Relaxed structures: amorphous Si32Ge21Ag10Se37

A learned potential made each cell by melting and quenching, and DFT then relaxed it at 0 K.

A cell of the glass, with its volume free (10 Ag, 21 Ge, 37 Se and 32 Si atoms), relaxed in r2SCAN+rVV10:
100
Lattice="13.3599 0 0 0 13.3599 0 0 0 13.3599" pbc="T T T"
Si 9.018 3.453 0.176
Se 3.902 6.813 0.152
Si 12.404 2.692 0.258
Si 12.748 8.749 0.297
Si 5.967 7.988 0.543
Si 5.685 0.339 0.69
Se 10.877 4.842 0.78
Se 1.461 4.466 0.894
Si 11.643 10.773 1.008
Se 9.396 10.192 1.191
Si 1.928 2.156 1.37
Se 5.235 3.822 1.381
Se 2.423 9.836 1.432
Se 5.239 11.539 1.426
Si 4.211 1.785 1.826
Ag 9.418 12.8 1.802
Si 11.443 1.198 1.884
Si 7.435 3.31 1.937
Si 2.354 6.227 2.066
Si 0.904 8.16 2.065
Se 7.339 0.985 2.277
Ge 1.452 12.567 2.472
Si 12.34 12.482 2.624
Se 6.344 8.288 2.738
Ag 9.321 7.997 2.755
Si 10.958 4.624 3.103
Se 0.911 1.674 3.48
Se 10.384 2.462 3.541
Se 13.07 5.108 3.846
Ag 9.363 10.652 3.763
Se 4.493 0.878 3.938
Si 7.543 4.663 3.913
Ge 5.722 6.348 4.067
Si 3.297 6.069 4.257
Si 0.837 8.994 4.333
Ge 9.465 6.009 4.372
Se 1.633 11.133 4.583
Si 11.12 12.099 4.623
Se 7.022 11.339 4.729
Si 2.725 1.877 4.932
Se 12.063 8.695 5.228
Ge 4.892 10.006 5.289
Se 7.158 2.996 5.476
Ge 3.286 4.075 5.614
Ag 9.084 8.289 5.665
Se 9.887 0.366 5.798
Ge 2.275 7.695 5.766
Se 6.377 7.841 5.959
Si 12.526 4.69 6.07
Si 11.812 10.715 6.352
Si 8.401 12.111 6.373
Si 5.424 4.016 6.644
Ge 10.216 4.972 6.6
Se 2.407 0.659 6.821
Se 12.772 2.522 6.892
Ge 0.736 6.199 7.037
Se 9.667 10.354 7.328
Se 4.125 10.92 7.517
Se 6.965 0.125 7.646
Ge 5.603 6.205 7.638
Ag 8.271 3.868 7.85
Ge 2.347 4.587 7.87
Ag 3.414 8.453 7.952
Se 13.326 11.053 8.056
Si 1.457 2.315 8.206
Ag 10.819 2.694 8.677
Ge 10.869 6.139 8.712
Ge 5.903 3.139 8.837
Si 5.721 11.936 8.784
Si 13.084 7.073 9.005
Si 7.495 5.989 9.068
Se 9.052 7.658 9.11
Ge 3.552 6.3 9.292
Se 10.245 0.159 9.524
Ge 3.78 1.952 9.482
Ge 12.722 9.342 9.675
Se 7.192 10.485 9.695
Se 0.691 1.022 9.943
Ag 7.985 1.734 9.872
Se 4.43 13.013 10.435
Si 4.918 4.669 10.483
Se 10.771 4.581 10.661
Se 0.672 6.3 10.979
Ge 10.543 9.647 10.979
Si 8.597 3.713 11.227
Si 6.976 5.4 11.245
Ag 11.854 1.877 11.28
Se 4.416 9.772 11.41
Se 3.698 3.08 11.647
Ge 6.408 0.587 11.706
Ge 0.794 8.642 11.671
Ge 9.759 12.846 11.723
Ge 7.506 11.678 11.772
Se 11.864 11.656 12.193
Ag 1.174 1.754 12.408
Se 10.944 7.796 12.633
Si 2.883 8.841 12.774
Se 7.604 6.604 13.133
Si 5.999 10.221 13.061
Ge 10.055 1.327 13.295

A cell of the glass, with its volume free (10 Ag, 21 Ge, 37 Se and 32 Si atoms), relaxed in r2SCAN+rVV10:
100
Lattice="13.4027 0 0 0 13.4027 0 0 0 13.4027" pbc="T T T"
Si 1.319 3.252 -0.001
Si 8.27 6.383 0.061
Se 11.405 4.501 0.39
Se 4.911 10.092 0.452
Ag 5.402 3.039 0.602
Se 10.142 9.761 0.646
Se 0.234 1.487 1.044
Si 6.108 6.258 1.031
Si 9.979 0.995 1.095
Ge 7.988 2.317 1.256
Si 2.304 4.862 1.415
Ge 6.497 8.64 1.542
Si 11.636 2.573 1.579
Si 9.779 5.568 1.715
Se 3.622 13.117 1.716
Se 0.534 6.367 1.811
Ge 1.375 10.281 2.108
Ag 6.005 0.894 2.157
Si 3.7 10.897 2.241
Se 10.608 12.739 2.535
Si 8.529 4.014 2.894
Se 10.588 7.291 3.08
Si 1.426 8.09 3.082
Ag 2.015 1.227 3.231
Ge 6.431 5.21 3.213
Se 3.653 7.568 3.17
Ge 4.993 3.217 3.305
Se 2.588 3.844 3.465
Se 6.944 12.247 3.489
Se 0.246 11.661 3.707
Se 12.083 2.974 3.77
Ge 6.999 9.3 3.974
Si 4.504 9.568 4.057
Si 9.038 12.753 4.179
Si 9.942 3.243 4.635
Ge 7.171 6.886 4.898
Ag 5.39 0.095 5.091
Si 9.648 6.677 5.087
Si 9.485 1.173 5.526
Se 5.712 2.725 5.541
Ge 0.888 8.409 5.465
Si 1.681 11.917 5.476
Se 2.868 0.404 5.641
Se 10.026 11.306 5.645
Si 2.841 9.868 5.746
Si 10.642 4.849 6.179
Si 1.168 6.184 6.249
Se 3.355 5.966 6.331
Ge 11.307 13.215 6.46
Se 10.147 8.264 6.679
Se 0.272 2.437 6.809
Si 13.334 12.004 7
Si 12.916 9.67 7.063
Ge 12.912 4.688 7.163
Ge 3.958 3.703 7.277
Si 6.599 6.808 7.266
Se 8.135 0.94 7.376
Se 7.182 10.35 7.516
Se 3.47 9.572 8.006
Si 8.842 7.043 8.151
Si 5.727 8.768 8.221
Se 5.072 0.131 8.282
Se 9.618 4.832 8.26
Se 5.698 5.105 8.513
Ag 7.486 3.148 8.585
Ge 10.119 0.42 8.781
Ge 3.245 12.074 8.843
Ge 1.172 1.881 8.996
Ge 0.814 6.123 8.994
Se 13.366 8.976 9.129
Ge 0.852 12.758 9.12
Si 7.793 11.041 9.643
Se 10 11.52 9.558
Ge 2.374 4.092 9.794
Se 9.613 8.02 10.073
Si 6.063 12.56 10.115
Se 5.755 8.175 10.462
Se 12.655 2.153 10.568
Ge 6.287 2.803 10.835
Ag 0.588 10.975 10.852
Ge 9.138 1.452 11.042
Se 12.673 5.887 10.982
Si 7.77 9.114 10.967
Se 4.163 11.571 11.007
Si 0.474 3.959 11.327
Se 8.708 5.275 11.539
Si 4.122 3.77 11.577
Se 6.777 0.481 11.818
Se 2.915 6.889 11.87
Ag 13.039 13.233 12.239
Ge 11.73 9.389 12.251
Si 8.081 3.251 12.396
Ag 2.571 9.399 12.514
Se 10.325 13.307 12.524
Se 3.141 1.959 12.714
Ag 0.372 7.651 12.708
Ag 2.23 12.305 12.894
Si 4.074 5.533 13.299
Si 8.272 8.725 13.275
Ge 0.285 10.454 13.35

A cell of the glass, with its volume free (10 Ag, 21 Ge, 37 Se and 32 Si atoms), relaxed in r2SCAN+rVV10:
100
Lattice="13.2886 0 0 0 13.2886 0 0 0 13.2886" pbc="T T T"
Si 7.774 13.06 0.112
Si 0.924 10.275 0.339
Se 9.651 11.815 0.564
Ge 12.205 1.608 0.715
Ge 4.486 1.786 0.769
Se 12.07 4.194 1.086
Si 2.424 8.733 1.276
Se 2.617 0.212 1.377
Ge 9.877 6.696 1.44
Se 8.16 8.425 1.412
Se 4.551 9.759 1.361
Si 3.928 4.108 1.47
Se 12.119 7.524 1.767
Ge 6.204 0.332 1.854
Si 10.095 1.798 2.014
Se 13.063 11.268 2.113
Si 9.337 10.29 2.211
Ge 0.883 1.668 2.309
Ge 7.59 4.433 2.331
Ag 5.711 7.439 2.408
Si 11.576 9.554 2.627
Si 2.281 3.483 3.044
Si 10.878 3.698 3.034
Ge 7.183 2.125 3.25
Si 5.349 5.01 3.156
Se 1.794 8.257 3.356
Se 9.541 5.51 3.691
Se 9.114 0.705 3.755
Ge 4.75 12.866 3.86
Se 0.798 4.898 4.15
Ag 3.66 6.589 4.124
Si 8.511 10.897 4.343
Se 0.079 1.086 4.524
Si 4.111 3.449 4.579
Si 12.573 3.204 4.675
Se 5.523 9.01 4.949
Si 11.277 9.176 4.896
Si 6.239 11.231 4.887
Si 5.572 1.662 4.974
Se 9.038 8.72 5.142
Ag 2.902 9.459 5.487
Se 11.932 11.201 5.754
Se 12.232 7.331 5.9
Se 2.572 11.977 5.854
Si 9.743 11.699 6.143
Si 3.619 4.689 6.545
Se 6.981 2.588 6.722
Se 7.128 6.16 6.748
Se 11.618 3.238 6.778
Ag 3.16 7.031 6.867
Ge 0.973 8.454 6.859
Se 6.087 11.677 7.179
Se 9.45 0.321 7.342
Ge 5.591 7.966 7.345
Se 2.712 1.458 7.398
Si 5.793 4.441 7.387
Ag 5.273 0.859 7.817
Ge 10.38 7.02 7.778
Si 8.297 11.67 7.916
Si 2.128 12.563 7.966
Ge 2.246 3.659 8.293
Si 13.088 3.984 8.417
Ag 3.392 9.426 8.362
Se 10.884 9.376 8.539
Se 13.221 12.339 8.533
Si 12.331 6.124 9.038
Ge 1.146 7.219 8.96
Ag 0.254 9.694 9.038
Ge 6.699 8.795 9.509
Ag 3.649 6.823 9.606
Se 3.477 11.674 9.598
Se 9.23 3.032 9.686
Se 5.795 4.527 9.74
Si 7.958 10.809 10.073
Si 5.849 0.796 10.2
Se 8.457 7.264 10.293
Si 9.661 9.217 10.434
Si 7.14 2.752 10.566
Ge 12.468 3.32 10.735
Ge 3.136 3.987 10.809
Se 10.686 13.096 10.786
Ag 2.099 8.707 11
Ge 13.005 12.482 11.008
Si 4.913 8.384 11.163
Se 12.091 5.675 11.35
Si 10.468 1.993 11.426
Se 4.106 1.644 11.545
Ge 13.042 10.029 11.596
Ge 6.563 12.125 11.57
Ag 1.624 0.484 12.042
Se 1.123 3.041 12.135
Se 10.994 8.963 12.228
Ge 2.583 11.417 12.153
Si 4.801 10.448 12.387
Se 5.652 6.709 12.667
Se 7.248 3.433 12.785
Si 3.724 5.462 12.819
Ge 10.01 4.888 12.858
Se 1.935 6.908 13.142
Si 8.883 1.83 13.232

A cell of the glass, with its volume free (10 Ag, 21 Ge, 37 Se and 32 Si atoms), relaxed in r2SCAN+rVV10:
100
Lattice="13.325 0 0 0 13.325 0 0 0 13.325" pbc="T T T"
Si 12.223 5.814 0.398
Si 2.943 10.539 0.366
Ge 8.282 3.05 0.504
Si 7.255 5.232 0.493
Se 10.412 0.403 0.689
Se 1.25 2.376 0.828
Si 1.102 11.936 0.813
Si 4.687 7.529 0.888
Ge 10.742 9.714 1.11
Ge 8.354 10.637 1.25
Se 4.687 11.852 1.193
Se 11.462 4.007 1.557
Ge 0.425 7.192 1.597
Ag 2.609 8.504 1.609
Se 4.342 4.022 2.004
Ge 9.964 5.954 1.967
Si 12.612 11.029 1.98
Si 8.697 12.93 2.066
Ge 1.836 0.538 2.308
Ge 5.887 5.947 2.37
Ge 11.509 7.799 2.549
Si 11.483 12.945 2.53
Si 8.11 1.799 2.593
Se 7.407 9.074 2.865
Ag 4.84 9.627 2.939
Se 0.849 5.663 3.52
Ag 8.137 5.153 3.577
Ag 3.542 12.018 3.616
Se 13.022 0.999 3.669
Ge 2.757 7.189 3.775
Se 6.299 1.468 4.016
Se 9.826 12.424 4.046
Ag 3.379 1.408 4.246
Se 9.495 2.788 4.199
Se 12.841 10.313 4.178
Ag 2.162 9.658 4.267
Si 4.959 6.504 4.732
Ge 9.16 9.159 4.675
Ag 12.148 6.642 4.911
Ge 13.061 12.53 5.394
Se 9.028 6.688 5.523
Si 7.799 2.162 5.661
Se 4.742 4.422 5.746
Ge 2.117 11.9 5.793
Se 6.084 11.445 6.092
Si 7.387 9.522 6.343
Se 2.242 6.81 6.628
Si 5.863 7.778 6.702
Se 4.233 1.421 6.823
Si 6.78 3.994 6.815
Se 0.772 2.7 6.934
Ge 11.017 13.136 6.963
Si 7.504 6.204 7.185
Se 11.914 7.743 7.233
Se 10.882 4.31 7.321
Si 8.848 0.967 7.434
Se 1.124 10.352 7.516
Se 10.901 10.683 7.666
Ge 3.103 12.706 7.824
Si 0.314 6.531 7.949
Si 2.405 8.57 8.093
Si 4.977 11.231 8.129
Si 12.921 4.286 8.222
Si 2.674 2.381 8.262
Ge 8.612 10.084 8.436
Ag 12.894 0.653 8.602
Si 4.689 8.879 8.556
Si 8.044 12.426 8.595
Se 6.626 2.91 8.843
Ag 10.184 2.362 8.854
Se 3.253 4.36 9.264
Ag 10.778 6.472 9.275
Se 8.065 6.579 9.409
Si 11.575 12.077 9.463
Si 1.893 0.594 9.558
Se 6.048 12.545 9.691
Se 1.191 7.648 9.789
Ge 7.641 4.402 10.473
Se 9.478 12.647 10.524
Ge 12.951 3.918 10.607
Si 4.46 8.474 10.981
Ge 13.044 10.755 11.013
Se 11.47 2.062 11.08
Si 1.969 3.85 11.109
Ge 8.787 10.294 11.085
Se 3.324 0.338 11.408
Se 3.161 10.348 11.35
Si 11.434 5.64 11.479
Ge 9.827 3.804 11.884
Si 5.788 4.888 12.028
Se 11.001 9.437 11.97
Si 4.079 6.483 12.18
Se 13.219 12.792 12.407
Si 2.853 2.247 12.528
Se 1.976 5.696 12.468
Se 6.218 8.61 12.574
Ge 6.724 11.075 12.695
Se 6.55 1.498 13.04
Se 8.898 6.635 13.15
Si 4.901 3.111 13.264

A cell of the glass, with its volume free (10 Ag, 21 Ge, 37 Se and 32 Si atoms), relaxed in r2SCAN+rVV10:
100
Lattice="13.3596 0 0 0 13.3596 0 0 0 13.3596" pbc="T T T"
Se 7.938 2.087 0.121
Ge 8.652 10.409 0.066
Ge 4.892 1.759 0.232
Se 12.432 12.382 0.244
Si 7.503 6.411 0.432
Se 1.97 1.914 0.862
Se 0.398 5.552 1.339
Si 2.377 6.621 1.26
Si 2.749 11.555 1.297
Ge 9.674 7.109 1.408
Si 4.642 8.75 1.427
Se 5.061 11 1.434
Ag 9.757 0.393 1.739
Se 11.954 2.095 1.837
Se 12.705 9.137 1.818
Si 4.231 5.296 1.882
Si 5.959 6.891 2.12
Si 3.731 1.721 2.323
Se 8.95 9.42 2.448
Si 1.318 10.104 2.63
Ag 11.806 6.73 2.844
Se 7.172 4.148 2.94
Se 2.87 8.289 2.969
Si 2.934 13.048 3.129
Se 7.674 0.396 3.442
Si 11.072 9.823 3.391
Se 11.187 12.088 3.432
Ge 10.365 3.059 3.51
Ge 3.989 3.668 3.694
Ge 7.268 6.373 4.146
Se 0.898 0.087 4.185
Se 1.495 3.531 4.448
Si 7.563 2.457 4.471
Ge 11.511 4.999 4.652
Se 6.042 9.446 4.938
Ag 0.928 10.904 4.908
Si 4.074 12.477 5.079
Ge 9.399 12.748 5.069
Se 10.878 1.393 5.437
Se 1.449 6.904 5.441
Si 11.16 8.604 5.432
Si 5.422 2.81 5.464
Se 5.108 6.173 5.493
Ag 9.176 7.212 5.764
Si 0.157 8.766 5.819
Si 0.231 4.998 5.872
Ge 1.508 1.605 6.058
Si 5.737 11.371 6.104
Si 9.087 2.657 6.281
Se 4.027 1.078 6.372
Ag 3.175 10.737 6.594
Se 10.032 4.706 6.664
Si 5.605 8.067 6.745
Se 11.256 10.545 7.014
Ag 7.646 12.532 6.989
Ge 5.16 4.276 7.368
Si 7.698 7.513 7.701
Se 3.567 8.413 7.803
Si 13.294 9.679 7.933
Ge 8.047 1.385 8.013
Se 0.203 4.517 8.051
Ag 2.791 4.704 8.077
Ge 9.248 11.246 8.386
Ag 0.721 1.974 8.486
Se 0.963 11.726 8.467
Ag 5.544 11.552 8.61
Se 11.629 0.956 8.823
Ge 6.938 5.456 8.791
Ge 6.156 2.399 9.317
Se 8.071 9.202 9.374
Se 11.426 7.068 9.51
Si 9.513 1.894 9.816
Si 0.022 8.278 9.828
Ge 4.435 9.597 9.814
Si 12.673 12.542 9.915
Se 1.706 6.819 10.088
Si 8.018 3.758 10.192
Se 4.935 5.626 10.22
Se 2.891 2.147 10.312
Ge 10.677 11.326 10.441
Se 5.936 0.069 10.465
Ge 10.254 8.867 10.47
Si 4.971 7.628 11.23
Ge 2.526 10.029 11.458
Si 4.009 0.587 11.577
Se 0.112 9.697 11.626
Se 13.195 2.26 11.738
Si 0.31 13.259 11.916
Si 9.632 1.16 12.091
Se 7.087 7.92 12.114
Ag 0.624 5.951 12.188
Ge 2.132 3.634 12.334
Si 2.478 12.327 12.403
Ge 8.198 4.402 12.523
Se 10.647 4.731 12.7
Si 10.268 12.273 12.696
Ge 3.329 8.099 12.902
Se 10.397 8.641 12.865
Si 11.284 2.557 13.055
Se 4.753 4.17 13.225

A cell of the glass, with its volume free (10 Ag, 21 Ge, 37 Se and 32 Si atoms), relaxed in r2SCAN+rVV10:
100
Lattice="13.3153 0 0 0 13.3153 0 0 0 13.3153" pbc="T T T"
Se 7.559 7.328 0.135
Ge 0.034 11.513 0.09
Ge 5.36 8.397 0.207
Ag 9.096 11.486 0.199
Ge 3.404 6.636 0.654
Se 2.528 9.044 0.712
Si 0.899 2.171 0.826
Ag 6.51 10.922 0.843
Se 12.672 3.967 0.932
Se 10.654 6.463 0.949
Se 6.946 4.041 1.138
Se 3.566 12.264 1.35
Se 3.13 2.645 1.367
Si 12.103 7.98 1.554
Se 10.52 1.084 1.746
Se 6.549 0.248 1.988
Si 8.894 10.109 2.215
Ge 1.337 5.413 2.295
Ag 5.222 5.498 2.298
Si 7.923 7.965 2.381
Si 0.541 0.739 2.638
Si 2.828 0.699 2.61
Si 5.742 8.898 2.635
Ge 13.22 11.488 2.562
Si 11.408 3.078 2.681
Si 11.298 9.878 2.669
Ge 2.45 10.571 2.826
Si 8.48 1.189 2.871
Si 7.938 3.448 3.052
Se 0.247 7.406 3.239
Ag 10.225 6.931 3.742
Se 4.322 7.369 3.913
Si 4.855 10.683 3.869
Si 13.226 2.512 4.018
Si 9.966 4.374 3.969
Ag 7.632 6.126 4.048
Si 5.609 12.894 4.032
Ag 12.037 13.047 4.215
Se 8.123 10.709 4.359
Se 6.107 3.535 4.489
Se 1.156 4.342 4.608
Se 3.712 0.733 4.694
Si 9.034 0.441 4.972
Ge 11.129 9.342 5.034
Si 10.199 11.677 5.181
Ag 12.006 5.443 5.32
Ge 10.093 2.543 5.629
Se 1.232 11.085 5.733
Si 6.933 0.073 5.919
Se 12.378 1.716 6.012
Si 5.253 7.694 6.086
Si 5.063 10.072 6.137
Ag 9.183 8.214 6.181
Ge 6.751 2.417 6.542
Se 7.178 6.624 6.614
Si 12.82 9.905 6.672
Si 2.962 10.374 7.085
Se 0.341 7.806 7.208
Se 3.703 6.482 7.29
Ge 6.426 11.572 7.47
Se 9.867 12.011 7.456
Si 8.862 3.227 7.568
Ge 11.552 5.185 7.885
Se 5.013 3.075 8.023
Si 2.467 8.264 7.977
Se 1.77 3.106 8.434
Ge 8.102 9.936 8.376
Si 11.8 11.251 8.464
Ge 10.151 7.266 8.577
Se 2.811 12.026 8.636
Se 12.959 13.237 8.841
Se 8.674 1.432 9.065
Si 9.023 5.081 9.069
Si 4.974 12.449 9.197
Ge 12.935 3.656 9.365
Si 4.867 1.455 9.681
Ag 12.551 6.985 9.683
Se 6.423 8.362 9.715
Si 12.297 1.485 10.444
Si 2.78 2.472 10.428
Ge 2.778 8.224 10.352
Se 8.622 11.393 10.398
Si 10.753 10.525 10.473
Ge 6.912 2.351 10.736
Se 0.588 9.079 10.81
Si 9.979 1.937 10.969
Ge 7.405 4.876 10.984
Se 10.501 8.344 11.073
Se 9.931 4.285 11.207
Ge 4.883 9.344 11.231
Se 0.239 5.168 11.334
Se 3.981 4.215 11.374
Se 5.255 11.744 11.384
Ge 2.503 6.082 11.636
Ge 0.994 1.428 11.86
Ag 7.999 9.337 11.927
Se 1.608 12.444 11.889
Se 11.292 12.009 12.219
Se 8.36 1.13 12.369
Ge 0.235 9.088 13.198
